Relaxed surfaces of AuCs3I2 (P-3m1)

Miller indices refer to the conventional cell with roughly a = 6.3 Å, c = 7.7 Å. A slab's termination, or an adsorbate's site, needn't be the most stable one. Unless it was free, the lattice is the bulk crystal's, which may come from another functional.

A (21-32) slab (6 Au, 18 Cs and 12 I atoms), relaxed in r2SCAN+rVV10:
36
Lattice="9.9691 0 0 -2.0549 14.6119 0 0 0 25.5217" pbc="T T F"
I -0.34 7.935 8.105
I 5.686 12.869 8.142
Cs 6.615 5.447 8.199
Cs 0.926 0.529 8.341
Cs 2.533 10.54 8.284
Au 3.747 3.041 8.561
I 8.06 2.51 9.944
I 4.024 7.447 9.921
Cs 1.084 4.952 9.972
Cs 7.066 9.894 10.008
Cs 5.054 0.133 10.154
Au 0.038 12.305 10.216
Au 7.846 6.474 11.827
Cs 0.818 8.895 11.799
I 1.933 1.593 11.909
Cs 4.982 4.025 11.884
I 3.825 11.353 11.87
Cs 6.798 13.824 11.905
Cs 8.868 3.322 13.637
I 1.947 5.754 13.613
Cs 4.997 8.135 13.616
Au 6.004 0.874 13.695
I 7.97 10.606 13.652
Cs 1.008 13.064 13.723
Au 1.788 9.655 15.305
Cs 8.796 7.214 15.368
Cs 2.797 2.396 15.55
Cs 4.729 12.066 15.513
I 5.79 4.837 15.577
I 7.771 14.513 15.601
Au 0.134 4.306 16.96
Cs 2.954 6.819 17.181
Cs -0.707 11.419 17.238
Cs 7.235 1.9 17.323
I 6.109 9.09 17.38
I 2.166 14.024 17.416

A (01-14) slab (6 Au, 18 Cs and 12 I atoms), relaxed in r2SCAN+rVV10:
36
Lattice="6.2808 0 0 0 23.0937 0 0 0 25.6243" pbc="T T F"
I 3.14 0.298 8.138
Cs 3.14 4.246 8.155
I 3.14 15.652 8.215
Cs 3.14 19.512 8.284
Au 3.14 8.031 8.526
Cs 3.14 11.813 8.456
I 0 5.045 9.958
Cs 0 8.908 10.004
Cs 0 1.104 10.145
Cs 0 16.473 10.144
I 0 20.355 10.083
Au 0 12.687 10.21
I 3.14 2.62 11.879
Cs 3.14 6.476 11.876
I 3.14 10.345 11.928
Cs 3.14 14.207 11.892
Au 3.14 18.028 11.908
Cs 3.14 21.849 11.934
Cs 0 3.762 13.732
I 0 7.624 13.697
Cs 0 11.493 13.748
I 0 15.349 13.745
Cs 0 19.213 13.69
Au 0 23.035 13.716
Au 3.14 5.282 15.414
Cs 3.14 1.496 15.481
Cs 3.14 16.865 15.48
I 3.14 20.708 15.541
Cs 3.14 9.061 15.62
I 3.14 12.924 15.666
Au 0 9.938 17.098
Cs 0 6.156 17.169
Cs 0 21.551 17.341
I 0 2.317 17.409
Cs 0 13.723 17.469
I 0 17.671 17.487

A (10-11) slab (8 Au, 24 Cs and 16 I atoms), relaxed in r2SCAN+rVV10:
48
Lattice="9.9691 0 0 -3.9571 11.9221 0 0 0 34.1826" pbc="T T F"
Au 9.889 0.014 8.558
Cs 5.082 8.594 8.916
Cs 7.157 2.136 8.979
I 4.282 4.755 9.469
I 1.973 10.592 9.628
Cs 2.866 0.99 10.19
Cs 1.238 6.99 10.509
I -0.021 3.45 11.104
I -1.941 9.128 11.125
Cs 4.972 11.583 11.923
Cs 6.912 5.596 12.051
Au 6.018 1.995 12.632
Au 4.054 7.971 12.646
Cs 3.113 4.305 13.331
Cs 1.093 10.323 13.381
I 2.054 0.695 14.055
I 0.104 6.638 14.158
Cs -0.939 2.991 14.848
Cs -2.898 8.971 14.848
I 5.995 5.299 15.649
I 4.04 11.268 15.621
Cs 4.965 1.637 16.33
Cs 3.007 7.628 16.318
Au 2.068 3.976 17.074
Au 0.064 9.967 17.109
Cs 1.123 0.384 17.852
Cs -0.875 6.315 17.865
I 6.106 8.644 18.534
I 8.061 2.675 18.561
Cs 5.029 4.972 19.335
Cs 3.07 10.952 19.334
I 2.027 7.305 20.024
I 4.034 1.326 20.127
Cs 1.039 3.62 20.802
Cs -0.982 9.638 20.852
Au -1.923 5.972 21.537
Au 0.071 0.026 21.55
Cs 5.188 8.347 22.131
Cs 7.129 2.359 22.259
I 4.072 4.815 23.058
I 2.152 10.493 23.079
Cs 0.893 6.953 23.674
Cs 3.222 1.031 23.992
I 0.158 3.351 24.555
I -2.15 9.188 24.714
Cs 4.943 11.807 25.204
Cs 7.019 5.349 25.266
Au 6.169 2.006 25.625

A (10-12) slab (5 Au, 15 Cs and 10 I atoms), relaxed in r2SCAN+rVV10:
30
Lattice="6.2808 0 0 0 13.3522 0 0 0 29.1051" pbc="T T F"
I 3.14 4.565 8.148
I 3.14 13.347 8.125
Cs 0 2.323 8.295
Cs 0 11.064 8.259
Cs 0 6.777 8.37
Au 3.14 8.949 8.558
I 0 0.071 11.382
Cs 3.14 2.321 11.37
Au 0 4.498 11.358
Cs 3.14 6.674 11.364
I 0 8.945 11.438
Cs 3.14 11.207 11.422
Cs 0 2.227 14.492
I 3.14 4.476 14.507
Au 3.14 0.057 14.553
Cs 0 6.733 14.553
I 3.14 8.99 14.598
Cs 0 11.239 14.613
I 0 0.043 17.723
Cs 3.14 2.259 17.684
I 0 4.522 17.667
Cs 3.14 6.792 17.742
Au 0 8.969 17.747
Cs 3.14 11.145 17.735
Au 3.14 4.517 20.547
Cs 0 6.69 20.735
Cs 0 2.402 20.846
Cs 0 11.143 20.81
I 3.14 0.119 20.98
I 3.14 8.901 20.957

A (10-10) slab (3 Au, 9 Cs and 6 I atoms), relaxed in r2SCAN+rVV10:
18
Lattice="6.2808 0 0 0 7.7417 0 0 0 30.8849" pbc="T T F"
I 0 4.896 8.07
Cs 0 0.951 8.312
Cs 3.14 4.015 9.954
Au 3.14 0.148 10.116
I 0 2.533 11.819
Cs 0 6.462 11.818
Cs 3.14 1.24 13.646
I 3.14 5.18 13.617
Au 0 0 15.442
Cs 0 3.871 15.442
Cs 3.14 6.501 17.239
I 3.14 2.562 17.268
Cs 0 1.279 19.067
I 0 5.209 19.066
Au 3.14 7.593 20.769
Cs 3.14 3.727 20.931
Cs 0 6.791 22.573
I 0 2.846 22.815

A (11-20) slab (5 Au, 15 Cs and 10 I atoms), relaxed in r2SCAN+rVV10:
30
Lattice="7.7417 0 0 0 10.8787 0 0 0 28.9416" pbc="T T F"
I 2.566 1.828 8.09
I 5.176 9.051 8.09
Cs 3.871 5.439 8.206
Cs 6.513 1.854 8.269
Cs 1.229 9.024 8.269
Au 0 5.439 8.476
Au 0 0 11.295
Cs 3.871 0 11.268
Cs 1.24 3.607 11.344
I 5.167 3.628 11.343
I 2.575 7.251 11.343
Cs 6.501 7.272 11.344
I 2.57 1.783 14.471
Cs 6.518 1.82 14.471
Au 0 5.439 14.471
Cs 3.871 5.439 14.471
Cs 1.224 9.059 14.471
I 5.171 9.095 14.471
Au 0 0 17.646
Cs 1.24 3.607 17.598
I 5.167 3.628 17.598
I 2.575 7.251 17.598
Cs 6.501 7.272 17.598
Cs 3.871 0 17.673
Au 0 5.439 20.466
Cs 6.513 1.854 20.673
Cs 3.871 5.439 20.736
Cs 1.229 9.024 20.673
I 2.566 1.828 20.851
I 5.176 9.051 20.851

A (10-13) slab (10 Au, 30 Cs and 20 I atoms), relaxed in r2SCAN+rVV10:
60
Lattice="12.5616 0 0 3.1404 18.0614 0 0 0 28.0375" pbc="T T F"
Cs 12.565 1.771 8.342
I 3.046 3.774 8.544
I 9.517 3.768 8.526
Cs 6.282 5.681 9.11
Cs 12.559 6.066 9.104
Au 3.127 8.103 9.59
Au 9.437 8.119 9.619
Cs 6.279 10.22 9.645
Cs 12.566 10.297 9.69
I 3.144 12.633 9.94
I 9.418 12.588 9.96
Cs 6.319 14.849 10.573
Cs 12.522 14.856 10.582
I 3.14 17.11 10.818
I 9.419 17.055 10.933
Cs 3.309 1.297 11.427
Cs 9.25 1.295 11.415
Au 12.563 3.299 11.703
Au 6.279 3.399 12.005
Cs 3.129 5.471 12.072
Cs 9.434 5.457 12.051
I 6.285 7.645 12.429
I 12.559 7.68 12.484
Cs 3.15 9.878 12.757
Cs 9.413 9.893 12.799
I 6.288 12.095 13.151
I 12.554 12.101 13.166
Cs 3.142 14.312 13.574
Cs 9.418 14.29 13.676
Au 6.281 16.465 14.019
Au 12.562 16.465 14.019
Cs 12.565 0.58 14.361
Cs 6.279 0.558 14.463
I 3.133 2.775 14.886
I 9.429 2.768 14.872
Cs 12.57 4.976 15.239
Cs 6.272 4.991 15.28
I 3.136 7.224 15.608
I 9.423 7.19 15.554
Cs 6.292 9.399 15.965
Cs 12.549 9.412 15.986
Au 3.142 11.47 16.033
Au 9.42 11.571 16.335
Cs 6.113 13.573 16.611
Cs 12.732 13.575 16.622
I 3.142 15.876 17.105
I 9.422 15.821 17.22
Cs 3.102 0.02 17.465
Cs 9.461 0.013 17.455
I 6.278 2.236 18.098
I 12.565 2.281 18.078
Cs 9.417 4.573 18.347
Cs 3.142 4.65 18.392
Au 6.294 6.767 18.448
Au 12.546 6.751 18.418
Cs 9.423 8.803 18.933
Cs 3.14 9.188 18.928
I 6.375 11.096 19.494
I 12.466 11.102 19.511
Cs 9.417 13.099 19.696

A (0001) slab (4 Au, 12 Cs and 8 I atoms), relaxed in r2SCAN+rVV10:
24
Lattice="6.2808 0 0 0 10.8787 0 0 0 31.8635" pbc="T T F"
Cs 0 0.002 8.487
I 3.14 1.739 9.356
I 0 7.331 9.37
Cs 0 3.825 10.775
Cs 3.14 8.836 10.905
Au 0 0.001 12.05
Au 3.14 5.425 12.296
Cs 3.14 1.808 13.231
Cs 0 7.256 13.305
I 0 3.614 14.59
I 3.14 9.08 14.639
Cs 0 0.026 15.916
Cs 3.14 5.413 15.948
I 0 7.238 17.224
I 3.14 1.825 17.274
Cs 0 3.632 18.632
Cs 3.14 9.062 18.559
Au 0 0.014 19.567
Au 3.14 5.438 19.814
Cs 0 7.482 20.959
Cs 3.14 1.614 21.088
I 0 3.7 22.508
I 3.14 8.987 22.493
Cs 3.14 5.437 23.376

A (20-21) slab (10 Au, 30 Cs and 20 I atoms), relaxed in r2SCAN+rVV10 with the first 18 atoms held:
60
Lattice="12.5616 0 0 3.1404 16.4111 0 0 0 29.2211" pbc="T T F"
I 6.281 0.015 13.322
I 12.562 0.015 13.322
Au 3.14 5.501 13.328
Au 9.421 5.501 13.328
I 6.281 10.988 13.333
I 12.562 10.988 13.333
Cs 6.281 3.747 14.633
Cs 12.562 3.747 14.633
Cs 3.14 9.153 14.611
Cs 9.421 9.153 14.611
Cs 6.281 14.56 14.588
Cs 12.562 14.56 14.588
I 3.14 1.881 15.899
I 9.421 1.881 15.899
I 6.281 7.319 15.888
I 12.562 7.319 15.888
Au 3.14 12.805 15.894
Au 9.421 12.805 15.894
I 3.225 1.81 8.141
I 3.193 12.856 8.174
Au 6.286 7.343 8.583
Cs 3.423 5.404 9.24
Cs 6.083 10.773 9.301
Cs 9.203 5.719 9.444
Cs 3.468 16.308 9.376
Cs 12.71 11.305 9.475
Cs 9.195 16.325 9.504
I 12.412 3.77 10.563
I 9.574 9.301 10.604
I 2.962 9.01 10.729
I 6.432 3.578 10.773
Au 12.389 14.684 10.87
Au 6.394 14.522 10.954
Cs 3.105 1.954 11.997
Cs 3.193 12.834 12.032
Cs 9.474 1.842 12.117
Cs 6.228 7.264 12.06
Cs 12.537 7.211 12.157
Cs 9.394 12.833 12.227
Cs 9.388 5.471 17.01
Cs 6.295 0.074 17.094
Cs 12.536 11.089 17.063
Cs 3.202 5.463 17.188
Cs 6.228 11.057 17.157
Cs 15.688 16.35 17.219
Au 12.423 3.73 18.257
Au 6.449 3.613 18.363
I 2.972 9.314 18.491
I 6.416 14.725 18.467
I 9.581 9.009 18.624
I 12.389 14.548 18.627
Cs 9.572 1.922 19.726
Cs 2.888 2.013 19.829
Cs 12.739 7.022 19.76
Cs 9.196 12.593 19.767
Cs 6.101 7.575 19.925
Cs 3.407 12.93 19.992
Au 6.275 10.991 20.645
I 3.253 5.465 21.036
I 12.495 0.134 21.051

A (11-22) slab (5 Au, 15 Cs and 10 I atoms), relaxed in r2SCAN+rVV10 with the first 10 atoms held:
30
Lattice="9.9691 0 0 0 10.8787 0 0 0 29.3651" pbc="T T F"
Cs 3.005 3.626 13.014
I 8.055 9.066 13.068
Cs 9.096 1.813 13.912
I 4.046 7.252 13.859
Cs 5.061 0 14.683
Au 0.076 5.439 14.683
I 6.076 3.626 15.506
Cs 1.026 9.066 15.453
I 2.067 1.813 16.298
Cs 7.117 7.252 16.351
I 2.138 9.782 8.25
Cs 3.25 2.534 8.831
Cs 9.238 0.251 10.05
Au 4.179 5.622 10.248
I 0.113 3.798 10.529
Cs 4.839 9.093 10.671
I 5.996 1.763 11.319
Cs 1.216 7.33 11.324
Cs 7.081 5.348 12.272
Au 2.053 0.035 12.396
Au 8.069 10.844 16.969
Cs 3.041 5.531 17.093
Cs 8.906 3.549 18.041
I 4.125 9.116 18.046
Cs 5.283 1.785 18.694
I 0.039 7.081 18.836
Au 5.943 5.257 19.117
Cs 0.883 10.627 19.315
Cs 6.872 8.344 20.534
I 7.984 1.097 21.115

A (11-21) slab (10 Au, 30 Cs and 20 I atoms), relaxed in r2SCAN+rVV10 with the first 26 atoms held:
60
Lattice="9.9691 0 0 1.9022 18.2334 0 0 0 30.9305" pbc="T T F"
Au 7.991 1.288 12.555
Au 3.957 10.405 12.555
Cs 0.95 3.709 13.015
Cs 6.885 12.826 13.015
I 3.969 6.07 13.519
I 9.905 15.187 13.519
Cs 6.963 8.448 14.01
Cs 2.93 17.564 14.01
I 4.021 1.709 14.502
I 9.957 10.826 14.502
Cs 7.041 4.07 15.006
Cs 3.007 13.187 15.006
Au 9.969 6.491 15.465
Au 5.936 15.607 15.465
Cs 2.928 8.911 15.925
Cs 8.864 18.028 15.925
I 9.981 2.156 16.429
I 5.948 11.272 16.429
Cs 3.006 4.533 16.92
Cs 8.942 13.65 16.92
I 6 6.911 17.412
I 1.966 16.028 17.412
Cs 3.084 0.156 17.916
Cs 9.019 9.272 17.916
Au 6.012 2.576 18.375
Au 1.979 11.693 18.375
Cs 5.696 16.597 8.274
I 6.477 0.849 8.461
I 2.341 9.85 8.571
Cs 9.433 3.246 9.059
Cs 5.248 11.959 9.266
Au 7.931 14.48 9.913
Au 2.251 5.139 10.004
Cs 4.88 7.613 10.163
Cs 10.722 16.832 10.26
I 1.982 0.802 10.465
I 7.907 9.939 10.621
Cs 10.859 12.261 11.039
Cs 4.979 3.162 11.083
I 3.898 14.787 11.309
I 7.918 5.567 11.538
Cs 1.005 7.998 11.791
Cs 6.956 17.15 12.211
Cs 8.949 4.948 18.72
Cs 4.931 14.1 19.139
I 7.986 16.531 19.392
I 2.038 7.311 19.622
Cs 9.023 0.702 19.848
Cs 5.045 9.837 19.891
I 7.998 12.159 20.309
I 2.052 3.062 20.466
Cs 5.183 5.266 20.67
Cs 11.025 14.485 20.768
Au 3.684 16.959 20.926
Au 7.974 7.618 21.018
Cs 10.657 10.139 21.664
Cs 4.57 0.619 21.872
I 3.595 12.248 22.36
I 7.526 3.015 22.47
Cs 10.208 5.501 22.657

A (01-11) slab (8 Au, 24 Cs and 16 I atoms), relaxed in r2SCAN+rVV10:
48
Lattice="6.2808 0 0 0 18.9231 0 0 0 34.2023" pbc="T T F"
I 0 6.194 8.423
I 0 12.627 8.485
Au 0 0.031 8.802
Cs 0 9.415 10.321
Cs 0 15.828 10.344
Cs 3.14 0.119 10.373
Cs 3.14 6.105 10.427
Cs 0 3.082 10.508
Cs 3.14 12.595 10.476
Au 3.14 3.105 12.545
I 3.14 9.409 12.498
I 3.14 15.766 12.512
Au 0 12.583 12.749
I 0 6.254 12.781
I 0 18.913 12.785
Cs 0 9.472 14.839
Cs 3.14 12.64 14.812
Cs 0 3.153 14.873
Cs 3.14 6.246 14.935
Cs 0 15.65 14.892
Cs 3.14 18.821 14.914
I 3.14 3.121 17.028
Au 3.14 15.695 17.035
I 3.14 9.405 17.06
I 0 12.565 17.142
Au 0 6.274 17.167
I 0 18.849 17.174
Cs 0 3.149 19.288
Cs 3.14 6.32 19.31
Cs 0 15.724 19.267
Cs 3.14 18.816 19.33
Cs 0 9.33 19.391
Cs 3.14 12.498 19.363
I 3.14 3.056 21.417
I 3.14 15.715 21.422
Au 3.14 9.387 21.453
I 0 6.203 21.69
I 0 12.561 21.704
Au 0 18.865 21.657
Cs 0 9.375 23.726
Cs 3.14 18.888 23.694
Cs 0 2.927 23.83
Cs 0 15.864 23.775
Cs 3.14 6.142 23.858
Cs 3.14 12.555 23.882
Au 3.14 3.016 25.401
I 3.14 9.343 25.717
I 3.14 15.776 25.779

A (10-10) slab (6 Au, 18 Cs and 12 I atoms), relaxed in r2SCAN+rVV10:
36
Lattice="7.7417 0 0 0 12.5616 0 0 0 32.6981" pbc="T T F"
Cs 3.382 0 8.192
Au 7.308 0.001 8.467
I 2.513 3.182 9.928
I 2.517 9.381 9.931
Cs 6.447 3.054 10.063
Cs 6.45 9.508 10.064
I 5.043 0.001 11.834
I 5.36 6.281 11.792
Cs 1.14 -0.001 11.862
Cs 1.44 6.283 11.865
Au 7.73 3.13 13.632
Cs 3.839 3.151 13.6
Au 0.004 9.431 13.632
Cs 3.853 9.411 13.607
Cs 6.543 6.284 15.434
Cs 6.496 12.558 15.439
I 2.548 0.002 15.467
I 2.594 6.279 15.47
I 5.147 3.142 17.228
I 5.194 9.419 17.231
Cs 1.199 3.137 17.264
Cs 1.246 9.425 17.259
Cs 3.889 0.01 19.091
Au 0.012 6.291 19.066
Cs 3.903 6.27 19.098
Au 7.738 12.552 19.066
Cs 6.302 3.138 20.833
Cs 6.601 9.422 20.836
I 2.382 3.14 20.906
I 2.699 9.421 20.864
Cs 1.295 6.367 22.635
Cs 1.291 12.474 22.634
I 5.224 0.04 22.767
I 5.229 6.239 22.77
Au 0.434 9.421 24.231
Cs 4.36 9.421 24.506

A (10-13) slab (10 Au, 30 Cs and 20 I atoms), relaxed in r2SCAN+rVV10:
60
Lattice="12.5616 0 0 3.1404 18.0614 0 0 0 28.0375" pbc="T T F"
Au 12.562 0.15 8.541
Cs 2.884 2.057 8.515
Cs 9.676 2.055 8.509
I 6.28 4.071 8.819
I 12.56 4.488 8.841
Cs 3.165 6.612 9.383
Cs 9.4 6.625 9.404
I 6.272 8.822 9.651
I 12.575 8.869 9.673
Cs 3.14 11.07 10.186
Cs 9.425 11.007 10.287
Cs 3.137 15.424 10.676
Au 6.327 13.09 10.791
Au 12.515 13.101 10.797
Cs 9.422 15.189 10.967
I 6.434 17.558 11.219
I 12.407 17.557 11.215
Cs 12.564 1.72 11.712
Cs 6.278 1.788 11.962
I 3.122 3.935 12.091
I 9.44 3.919 12.077
Cs 6.29 6.113 12.448
Cs 12.553 6.143 12.455
Au 3.154 8.221 12.752
Au 9.408 8.223 12.803
Cs 6.283 10.398 13.195
Cs 12.561 10.406 13.203
I 3.143 12.645 13.557
I 9.42 12.572 13.74
Cs 6.281 14.806 14.019
Cs 12.562 14.806 14.019
I 3.142 17.04 14.298
I 9.419 16.968 14.481
Cs 9.422 1.145 14.834
Cs 3.138 1.153 14.842
Au 12.575 3.329 15.235
Au 6.267 3.33 15.286
Cs 3.132 5.438 15.59
Cs 9.43 5.408 15.583
I 6.3 7.616 15.946
I 12.543 7.632 15.96
Cs 3.143 9.763 16.076
Cs 9.419 9.831 16.326
I 6.128 12.054 16.818
I 12.717 12.055 16.822
Cs 3.14 14.424 17.071
Au 6.234 16.522 17.247
Au 12.608 16.512 17.241
Cs 9.424 14.188 17.362
Cs 12.558 0.544 17.75
Cs 6.282 0.481 17.851
I 3.149 2.729 18.387
I 9.408 2.682 18.364
Cs 12.583 4.926 18.634
Cs 6.256 4.939 18.654
I 9.423 7.063 19.197
I 3.141 7.48 19.219
Cs 6.537 9.494 19.522
Cs 12.307 9.497 19.528
Au 9.42 11.401 19.496

A (0001) slab (4 Au, 12 Cs and 8 I atoms), relaxed in r2SCAN+rVV10:
24
Lattice="6.2808 0 0 0 10.8787 0 0 0 31.8635" pbc="T T F"
Au 0 0.024 8.577
Cs 3.14 1.525 9.241
Cs 0 7.523 9.337
I 0 3.802 10.552
I 3.14 8.913 10.786
Cs 0 0.048 12.075
Cs 3.14 5.399 12.278
I 3.14 1.793 13.346
I 0 7.274 13.395
Cs 0 3.624 14.684
Cs 3.14 9.072 14.699
Au 0 0.039 15.913
Au 3.14 5.4 15.951
Cs 3.14 1.816 17.179
Cs 0 7.246 17.164
I 0 3.646 18.517
I 3.14 9.044 18.469
Cs 0 0.04 19.586
Cs 3.14 5.391 19.788
I 0 7.405 21.078
I 3.14 1.638 21.311
Cs 3.14 8.795 22.526
Cs 0 3.914 22.623
Au 3.14 5.415 23.287

A (10-11) slab (8 Au, 24 Cs and 16 I atoms), relaxed in r2SCAN+rVV10:
48
Lattice="9.9691 0 0 -3.9571 11.9221 0 0 0 34.1826" pbc="T T F"
Cs 3.155 1.079 8.35
I 0.087 3.178 8.809
I -1.885 9.467 8.796
Cs 7.206 5.776 9.57
Cs 4.958 11.51 9.704
Au 5.919 1.945 10.428
Au 4.168 7.99 10.677
Cs 2.981 4.465 11.192
Cs 1.076 10.129 11.253
I 2.058 0.694 11.927
I 0.033 6.621 11.987
Cs -0.946 2.983 12.598
Cs -2.909 8.974 12.634
I 6.027 5.282 13.302
I 4.023 11.285 13.387
Cs 4.974 1.662 14.099
Cs 3.023 7.609 14.136
Au 2.052 3.991 14.858
Au 0.091 9.956 14.877
Cs 1.104 0.37 15.65
Cs -0.888 6.32 15.663
I 8.059 2.671 16.346
I 6.081 8.639 16.342
Cs 5.063 4.983 17.061
Cs 3.08 10.956 17.121
I 4.041 1.345 17.836
I 2.062 7.299 17.841
Cs 1.027 3.646 18.533
Cs -0.938 9.619 18.52
Au 0.079 0.025 19.325
Au -1.916 5.982 19.306
Cs 5.121 8.33 20.047
Cs 7.126 2.354 20.084
I 4.12 4.653 20.796
I 2.117 10.656 20.881
Cs 1.084 6.964 21.549
Cs 3.077 1.034 21.585
I -1.859 9.317 22.196
I 0.073 3.322 22.256
Cs 7.068 5.809 22.929
Cs 5.163 11.474 22.991
Au 3.975 7.949 23.505
Au 6.182 2.071 23.755
Cs 3.185 4.429 24.479
Cs 0.937 10.162 24.613
I 2.045 0.839 25.374
I 0.059 6.472 25.387
Cs 8.945 2.937 25.833

A (11-21) slab (10 Au, 30 Cs and 20 I atoms), relaxed in r2SCAN+rVV10 with the first 26 atoms held:
60
Lattice="9.9691 0 0 1.9022 18.2334 0 0 0 30.9305" pbc="T T F"
Cs 4.985 3.245 12.555
Cs 10.92 12.362 12.555
I 7.978 5.623 13.047
I 3.945 14.74 13.047
Cs 1.029 7.984 13.551
Cs 6.965 17.101 13.551
Au 7.991 1.288 14.01
Au 3.957 10.405 14.01
Cs 0.95 3.709 14.47
Cs 6.885 12.826 14.47
I 3.969 6.07 14.974
I 9.905 15.187 14.974
Cs 6.963 8.448 15.465
Cs 2.93 17.564 15.465
I 4.021 1.709 15.957
I 9.957 10.826 15.957
Cs 7.041 4.07 16.461
Cs 3.007 13.187 16.461
Au 9.969 6.491 16.92
Au 5.936 15.607 16.92
Cs 2.928 8.911 17.38
Cs 8.864 18.028 17.38
I 9.981 2.156 17.884
I 5.948 11.272 17.884
Cs 3.006 4.533 18.375
Cs 8.942 13.65 18.375
Au 0.554 0.349 8.528
Cs 3.146 2.651 8.811
Cs 9.187 11.935 8.792
I 6.147 4.979 9.067
I 2.193 13.911 9.055
Cs 4.947 16.374 9.636
Cs 9.288 6.89 9.739
I 1.957 9.532 10.026
I 5.936 0.422 10.114
Cs 8.911 2.652 10.65
Cs 4.83 11.905 10.813
Au 7.803 14.162 11.182
Au 1.932 5.067 11.263
Cs 10.837 16.715 11.278
Cs 4.775 7.455 11.539
I 7.874 9.892 11.79
I 2.004 0.877 12.162
I 5.987 6.902 18.769
I 2.019 16.121 19.14
Cs 3.216 0.323 19.392
Au 6.059 2.712 19.667
Cs 9.025 9.298 19.652
Au 2.089 11.851 19.748
Cs 5.063 14.107 20.118
Cs 9.048 5.127 20.28
I 2.054 7.357 20.816
I 7.936 16.481 20.904
Cs 8.672 0.889 21.191
Cs 4.945 9.638 21.295
I 1.843 2.8 21.863
I 7.7 12.102 21.875
Cs 4.844 5.127 22.119
Cs 10.675 14.077 22.138
Au 7.436 7.43 22.402

A (11-22) slab (5 Au, 15 Cs and 10 I atoms), relaxed in r2SCAN+rVV10 with the first 10 atoms held:
30
Lattice="9.9691 0 0 0 10.8787 0 0 0 27.7825" pbc="T T F"
Cs 6.962 3.626 12.223
I 2.043 9.066 12.276
Cs 3.084 1.813 13.121
I 8.003 7.252 13.068
Cs 9.018 0 13.891
Au 4.033 5.439 13.891
I 0.064 3.626 14.715
Cs 4.983 9.066 14.662
I 6.024 1.813 15.506
Cs 1.105 7.252 15.56
I 2.075 7.566 8.113
Cs 7.229 2.601 8.159
Cs 3.106 0.047 9.158
Au 7.92 5.632 9.408
I 4.069 3.554 9.783
Cs 8.973 8.931 9.828
I 9.943 1.709 10.512
Cs 4.951 7.132 10.659
Cs 1.048 5.387 11.218
Au 6.071 10.839 11.216
Au 1.996 0.04 16.567
Cs 7.019 5.492 16.565
Cs 3.116 3.747 17.124
I 8.093 9.17 17.271
Cs 9.064 1.947 17.954
I 3.998 7.325 17.999
Au 0.147 5.247 18.374
Cs 4.961 10.831 18.625
Cs 0.838 8.277 19.624
I 5.992 3.313 19.669

A (01-11) slab (8 Au, 24 Cs and 16 I atoms), relaxed in r2SCAN+rVV10:
48
Lattice="6.2808 0 0 0 18.9231 0 0 0 34.2601" pbc="T T F"
Cs 3.14 6.633 8.7
Cs 3.14 12.252 8.715
Cs 3.14 18.904 8.741
I 3.14 3.249 10.316
I 3.14 15.639 10.292
I 0 6.425 10.461
I 0 12.481 10.477
Au 0 18.918 10.568
Au 3.14 9.431 10.774
Cs 0 3.115 12.517
Cs 0 15.759 12.466
Cs 3.14 0.081 12.721
Cs 0 9.48 12.674
Cs 3.14 6.235 12.833
Cs 3.14 12.554 12.866
I 0 18.916 14.839
Au 3.14 3.116 14.873
I 3.14 15.745 14.864
I 0 6.25 14.958
I 3.14 9.44 14.969
Au 0 12.585 14.953
Cs 0 3.14 17.022
Cs 0 9.43 17.149
Cs 0 15.658 17.095
Cs 3.14 18.875 17.111
Cs 3.14 6.241 17.238
Cs 3.14 12.646 17.165
I 3.14 3.131 19.302
Au 3.14 15.719 19.307
I 0 18.864 19.292
Au 0 6.265 19.388
I 3.14 9.388 19.421
I 0 12.559 19.397
Cs 0 3.147 21.427
Cs 0 15.75 21.395
Cs 0 9.3 21.539
Cs 3.14 18.824 21.587
Cs 3.14 6.266 21.743
Cs 3.14 12.545 21.794
Au 0 18.873 23.486
Au 3.14 9.386 23.692
I 3.14 2.956 23.8
I 3.14 15.824 23.784
I 0 6.132 23.945
I 0 12.665 23.968
Cs 0 9.401 25.519
Cs 0 16.052 25.545
Cs 0 2.748 25.56

A (10-12) slab (7 Au, 21 Cs and 14 I atoms), relaxed in r2SCAN+rVV10 with the first 8 atoms held:
42
Lattice="6.2808 0 0 0 13.3522 0 0 0 35.4127" pbc="T T F"
Cs 0 11.223 14.608
I 0 0.066 17.692
Cs 3.14 2.301 17.706
I 0 4.537 17.72
Au 0 8.977 17.706
Cs 3.14 11.164 17.651
Cs 3.14 6.791 17.761
Cs 0 6.732 20.805
I 3.14 13.344 8.139
I 3.14 4.559 8.162
Cs 0 2.32 8.3
Cs 0 11.061 8.267
Cs 0 6.772 8.374
Au 3.14 8.945 8.572
I 0 0.071 11.392
Cs 3.14 2.321 11.38
Au 0 4.495 11.374
Cs 3.14 6.664 11.37
I 0 8.935 11.442
Cs 3.14 11.205 11.426
Cs 0 2.235 14.499
I 3.14 4.478 14.53
Au 3.14 0.073 14.556
Cs 0 6.733 14.576
I 3.14 8.965 14.581
I 3.14 8.99 20.832
Cs 0 11.222 20.837
I 3.14 0.125 20.882
Cs 0 2.368 20.914
Au 3.14 4.53 20.857
Au 0 0.108 24.039
Cs 3.14 2.282 24.033
I 0 4.531 24.021
Cs 3.14 6.75 23.986
I 0 9.02 23.97
Cs 3.14 11.291 24.043
Au 3.14 9.01 26.841
Cs 0 11.183 27.039
Cs 0 2.283 27.112
Cs 0 6.894 27.146
I 3.14 0.044 27.25
I 3.14 4.611 27.273

A (11-20) slab (7 Au, 21 Cs and 14 I atoms), relaxed in r2SCAN+rVV10 with the first 6 atoms held:
42
Lattice="7.7417 0 0 0 10.8787 0 0 0 35.2225" pbc="T T F"
Au 0 0 17.611
Cs 3.871 0 17.611
Cs 1.223 3.626 17.611
I 5.178 3.626 17.611
I 2.563 7.252 17.611
Cs 6.519 7.252 17.611
I 2.566 1.828 8.106
I 5.176 9.051 8.106
Cs 3.871 5.439 8.219
Cs 6.513 1.854 8.281
Cs 1.229 9.025 8.281
Au 0 5.439 8.488
Au 0 0 11.307
Cs 3.871 0 11.282
Cs 1.239 3.609 11.352
I 5.168 3.629 11.355
I 2.574 7.25 11.355
Cs 6.503 7.27 11.352
I 2.566 1.802 14.474
Cs 6.518 1.813 14.482
Au 0 5.439 14.489
Cs 3.871 5.439 14.487
Cs 1.224 9.066 14.482
I 5.176 9.076 14.474
I 2.566 1.802 20.748
Cs 6.518 1.813 20.74
Au 0 5.439 20.733
Cs 3.871 5.439 20.736
Cs 1.224 9.066 20.74
I 5.176 9.076 20.748
Au 0 0 23.915
Cs 3.871 0 23.941
Cs 1.239 3.609 23.871
I 5.168 3.629 23.868
I 2.574 7.25 23.868
Cs 6.503 7.27 23.871
Au 0 5.439 26.734
Cs 6.513 1.854 26.941
Cs 1.229 9.025 26.941
Cs 3.871 5.439 27.003
I 2.566 1.828 27.117
I 5.176 9.051 27.117
